Relaxed structures: Pnma GeSe(001) on Fd-3m Si(110)

1 cell of GeSe(001) on 2 of Si(110), with [010] along [1-10]; the film is strained by +1.5% and −0.4% in the plane and −0.8% along its normal. The learned potential PET-MAD placed the film on the substrate, for up to three pairs of terminations. DFT then relaxed up to 6 Å on each side of the interface, with the rest of the substrate held and the rest of the film rigid, and the same atoms of each slab alone.

The interface (20 Ge, 4 H, 20 Se and 48 Si atoms), relaxed in r2SCAN+rVV10:
92
Lattice="3.8403 0 0 0 10.862 0 0 0 60.48" pbc="T T F"
H 0.008 2.223 6.966
H 1.932 4.58 6.966
H 0.008 7.654 6.966
H 1.932 10.011 6.966
Si 1.927 0.02 8.181
Si 0.008 1.355 8.182
Si 1.927 5.451 8.181
Si 0.008 6.786 8.182
Si 0.006 2.723 10.082
Si 1.927 4.077 10.08
Si 0.006 8.154 10.082
Si 1.927 9.508 10.08
Si 1.922 0.004 11.995
Si 0.004 1.359 11.994
Si 1.922 5.435 11.995
Si 0.004 6.79 11.994
Si 0 2.716 13.909
Si 1.92 4.073 13.909
Si 0 8.146 13.909
Si 1.92 9.504 13.909
Si 1.92 0 15.829
Si 0 1.358 15.829
Si 1.92 5.431 15.829
Si 0 6.789 15.829
Si 0 2.716 17.749
Si 1.92 4.073 17.749
Si 0 8.146 17.749
Si 1.92 9.504 17.749
Si 1.92 0 19.669
Si 0 1.358 19.669
Si 1.92 5.431 19.669
Si 0 6.789 19.669
Si 0 2.716 21.589
Si 1.92 4.073 21.589
Si 0 8.146 21.589
Si 1.92 9.504 21.589
Si 1.92 0 23.509
Si 0 1.358 23.509
Si 1.92 5.431 23.509
Si 0 6.789 23.509
Si 3.837 2.77 25.396
Si 1.921 9.439 25.386
Si 1.917 4.135 25.461
Si 0.001 8.091 25.493
Si 1.917 0.014 27.191
Si 3.839 1.346 27.229
Si 1.922 5.433 27.467
Si 3.839 6.808 27.539
Si 1.933 3.794 29.15
Si 0.018 2.414 29.29
Si 3.82 8.431 29.338
Si 1.896 9.8 29.257
Ge 1.815 0.901 30.783
Se 1.907 4.861 31.237
Ge 3.838 8.399 31.83
Ge 3.823 3.306 32.131
Se 3.822 10.734 32.341
Se 1.921 7.666 33.253
Se 3.833 4.633 34.314
Ge 1.897 10.082 34.585
Ge 1.913 4.426 35.967
Se 3.83 9.52 36.223
Se 1.916 1.902 36.361
Ge 3.838 7.089 36.834
Ge 3.837 1.656 38.064
Se 1.915 7.335 38.534
Se 3.835 4.142 38.64
Ge 1.912 9.816 39.097
Ge 1.914 4.387 40.334
Se 3.835 9.571 40.794
Se 1.916 1.902 40.895
Ge 3.838 7.089 41.368
Ge 3.837 1.656 42.598
Se 1.915 7.335 43.068
Se 3.835 4.142 43.174
Ge 1.912 9.816 43.631
Ge 1.914 4.387 44.868
Se 3.835 9.571 45.328
Se 1.916 1.902 45.429
Ge 3.838 7.089 45.902
Ge 3.837 1.656 47.132
Se 1.915 7.335 47.602
Se 3.835 4.142 47.708
Ge 1.909 9.808 48.243
Ge 1.915 4.462 49.379
Se 3.831 9.552 49.923
Se 1.92 1.945 50.01
Ge 3.831 7.078 50.551
Ge 3.838 1.662 51.667
Se 3.837 4.219 52.14
Se 1.911 7.452 52.22
Ge 1.916 5.237 53.489

The strained slab of Pnma GeSe(001) alone (20 Ge and 20 Se atoms), relaxed in r2SCAN+rVV10:
40
Lattice="3.8403 0 0 0 10.862 0 0 0 38.4" pbc="T T F"
Ge 1.902 10.684 7.73
Se 1.902 2.047 8.975
Se 3.822 9.705 9.114
Ge 3.823 7.131 9.526
Ge 3.822 1.676 10.669
Se 3.822 4.165 11.229
Se 1.903 7.395 11.202
Ge 1.903 9.941 11.806
Ge 1.902 4.421 12.934
Se 3.823 9.618 13.485
Se 1.903 1.942 13.574
Ge 3.825 7.129 14.047
Ge 3.824 1.696 15.276
Se 1.902 7.376 15.746
Se 3.822 4.182 15.852
Ge 1.899 9.856 16.309
Ge 1.901 4.427 17.546
Se 3.822 9.611 18.007
Se 1.903 1.942 18.108
Ge 3.825 7.129 18.581
Ge 3.824 1.696 19.81
Se 1.902 7.376 20.28
Se 3.822 4.182 20.386
Ge 1.899 9.856 20.843
Ge 1.901 4.427 22.08
Se 3.822 9.611 22.541
Se 1.903 1.942 22.642
Ge 3.825 7.129 23.115
Ge 3.824 1.696 24.344
Se 1.902 7.376 24.814
Se 3.822 4.182 24.92
Ge 1.896 9.848 25.455
Ge 1.902 4.502 26.591
Se 3.818 9.592 27.136
Se 1.907 1.985 27.223
Ge 3.818 7.118 27.764
Ge 3.825 1.702 28.879
Se 3.825 4.259 29.353
Se 1.898 7.492 29.432
Ge 1.903 5.277 30.702
